Relaxed structures: Sb2S3

Sheets with different numbers of (001) layers were taken from layered Sb2S3, stacked as in the bulk. Each sheet stands free in vacuum, and its atoms and in-plane lattice relaxed.

Sb2S3 (P-1), relaxed in r2SCAN+D3(BJ) (our DFT code):
{"group": "P-1", "cell": {"a": 6.218, "b": 8.821, "c": 10.721, "alpha": 99.41, "beta": 102.88, "gamma": 90.79}, "sites": [["S", "2i", 0.0287, 0.0806, 0.3746], ["S", "2i", 0.1136, 0.2688, 0.8801], ["S", "2i", 0.1835, 0.3962, 0.2506], ["S", "2i", 0.3068, 0.4207, 0.6155], ["S", "2i", 0.38, 0.7641, 0.8771], ["S", "2i", 0.4272, 0.8891, 0.2439], ["Sb", "2i", 0.0066, 0.8578, 0.8447], ["Sb", "2i", 0.1258, 0.8111, 0.3373], ["Sb", "2i", 0.4513, 0.6883, 0.6562], ["Sb", "2i", 0.4587, 0.3676, 0.8391]]}

Sb2S3 (P-1), relaxed in rVV10 (our DFT code):
{"group": "P-1", "cell": {"a": 6.385, "b": 8.681, "c": 10.694, "alpha": 98.86, "beta": 102.29, "gamma": 90.7}, "sites": [["S", "2i", 0.0255, 0.0878, 0.3773], ["S", "2i", 0.1125, 0.2643, 0.8809], ["S", "2i", 0.1876, 0.4058, 0.2479], ["S", "2i", 0.3061, 0.4199, 0.6091], ["S", "2i", 0.3811, 0.7616, 0.8791], ["S", "2i", 0.4203, 0.8966, 0.2449], ["Sb", "2i", 0.01, 0.8543, 0.8491], ["Sb", "2i", 0.1229, 0.8088, 0.3406], ["Sb", "2i", 0.4568, 0.3665, 0.8392], ["Sb", "2i", 0.4604, 0.6938, 0.6524]]}

Sb2S3 (P-1), relaxed in HSE06+D3 (VASP):
{"group": "P-1", "cell": {"a": 6.273, "b": 8.815, "c": 10.775, "alpha": 81.15, "beta": 79.5, "gamma": 89.98}, "sites": [["S", "2i", 0.0388, 0.0818, 0.625], ["S", "2i", 0.0927, 0.2607, 0.1267], ["S", "2i", 0.2115, 0.3905, 0.7554], ["S", "2i", 0.3017, 0.4255, 0.3821], ["S", "2i", 0.3374, 0.758, 0.1241], ["S", "2i", 0.4399, 0.888, 0.7494], ["Sb", "2i", 0.027, 0.1399, 0.8416], ["Sb", "2i", 0.1322, 0.8117, 0.6609], ["Sb", "2i", 0.4323, 0.6928, 0.3377], ["Sb", "2i", 0.4329, 0.3644, 0.1658]]}

A sheet of Sb2S3 (P-1), 1 layer, unstable to distortion according to a learned potential, relaxed in r2SCAN+D3(BJ) (our DFT code):
10
Lattice="8.8929 0.0529 0 -0.0372 6.2611 0 0 0 15.8033" pbc="T T F"
S 1.919 3.666 6.532
S 6.355 5.31 6.532
Sb 5.398 3.087 6.936
Sb 0.935 5.877 6.936
S 3.06 0.591 7.834
S 7.497 2.136 7.834
Sb 2.198 2.686 8.764
Sb 6.623 6.293 8.764
S 4.494 3.436 9.189
S 0.035 5.517 9.189

A sheet of Sb2S3 (P-1), 1 layer, unstable to distortion according to a learned potential, relaxed in rVV10 (our DFT code):
10
Lattice="8.649 0.0514 0 -0.0382 6.4287 0 0 0 15.8033" pbc="T T F"
S 1.884 3.771 6.492
S 6.198 5.442 6.492
Sb 5.232 3.176 6.923
Sb 0.89 6.025 6.923
S 3.037 0.664 7.831
S 7.353 2.134 7.831
Sb 2.058 2.761 8.77
Sb 6.36 6.454 8.77
S 4.385 3.563 9.239
S 0.047 5.628 9.239

A sheet of Sb2S3 (P-1), 1 layer, unstable to distortion according to a learned potential, relaxed in HSE06+D3 (VASP):
10
Lattice="8.9231 0.053 0 -0.0375 6.311 0 0 0 15.8033" pbc="T T F"
S 1.959 3.769 6.541
S 6.412 5.278 6.541
Sb 5.409 3.084 6.95
Sb 0.93 5.951 6.95
S 3.035 0.659 7.82
S 7.488 2.09 7.82
Sb 2.209 2.757 8.751
Sb 6.65 6.293 8.751
S 4.512 3.452 9.192
S 0.038 5.572 9.192

A sheet of Sb2S3 (P-1), 2 layers, relaxed in r2SCAN+D3(BJ) (our DFT code):
20
Lattice="8.8554 0.0459 0 -0.0427 6.2438 0 0 0 20.8556" pbc="T T F"
S 1.914 3.721 6.518
S 6.303 5.374 6.548
Sb 0.958 5.937 6.875
Sb 5.339 3.161 6.992
S 3.074 0.672 7.8
S 7.443 2.247 7.909
Sb 6.634 0.106 8.783
Sb 2.133 2.715 8.769
S 0.072 5.636 9.143
S 4.404 3.523 9.25
S 2.717 0.508 11.606
S 7.005 4.638 11.713
Sb 4.987 1.316 12.087
Sb 0.486 3.925 12.073
S 8.532 1.83 12.947
S 4.046 3.359 13.056
Sb 1.781 0.87 13.864
Sb 6.12 4.338 13.981
S 5.206 0.311 14.338
S 0.775 4.901 14.308

A sheet of Sb2S3 (P-1), 2 layers, relaxed in rVV10 (our DFT code):
20
Lattice="8.687 0.0478 0 -0.0413 6.4005 0 0 0 20.8556" pbc="T T F"
S 1.913 3.745 6.498
S 6.22 5.452 6.517
Sb 0.965 6.008 6.845
Sb 5.232 3.202 6.985
S 3.103 0.672 7.795
S 7.371 2.216 7.901
Sb 6.472 0.065 8.794
Sb 2.045 2.7 8.805
S 0.121 5.716 9.174
S 4.337 3.589 9.312
S 2.648 0.544 11.544
S 6.823 4.818 11.681
Sb 4.94 1.433 12.051
Sb 0.513 4.068 12.062
S 8.302 1.965 12.955
S 3.882 3.461 13.061
Sb 1.753 0.931 13.871
Sb 5.979 4.526 14.011
S 0.723 5.082 14.339
S 5.072 0.388 14.358

A sheet of Sb2S3 (P-1), 2 layers, relaxed in HSE06+D3 (VASP):
20
Lattice="8.891 0.0571 0 -0.0352 6.2957 0 0 0 20.8556" pbc="T T F"
S 1.939 3.856 6.479
S 6.362 5.382 6.528
Sb 0.928 6.04 6.86
Sb 5.363 3.19 6.951
S 3.029 0.765 7.728
S 7.443 2.223 7.846
Sb 6.657 0.093 8.743
Sb 2.148 2.823 8.697
S 0.064 5.703 9.121
S 4.43 3.557 9.189
S 2.724 0.516 11.667
S 7.054 4.666 11.734
Sb 0.497 3.98 12.113
Sb 5.005 1.251 12.158
S 8.601 1.907 13.01
S 4.124 3.308 13.128
Sb 1.791 0.884 13.904
Sb 6.19 4.329 13.995
S 0.756 4.987 14.327
S 5.215 0.218 14.377
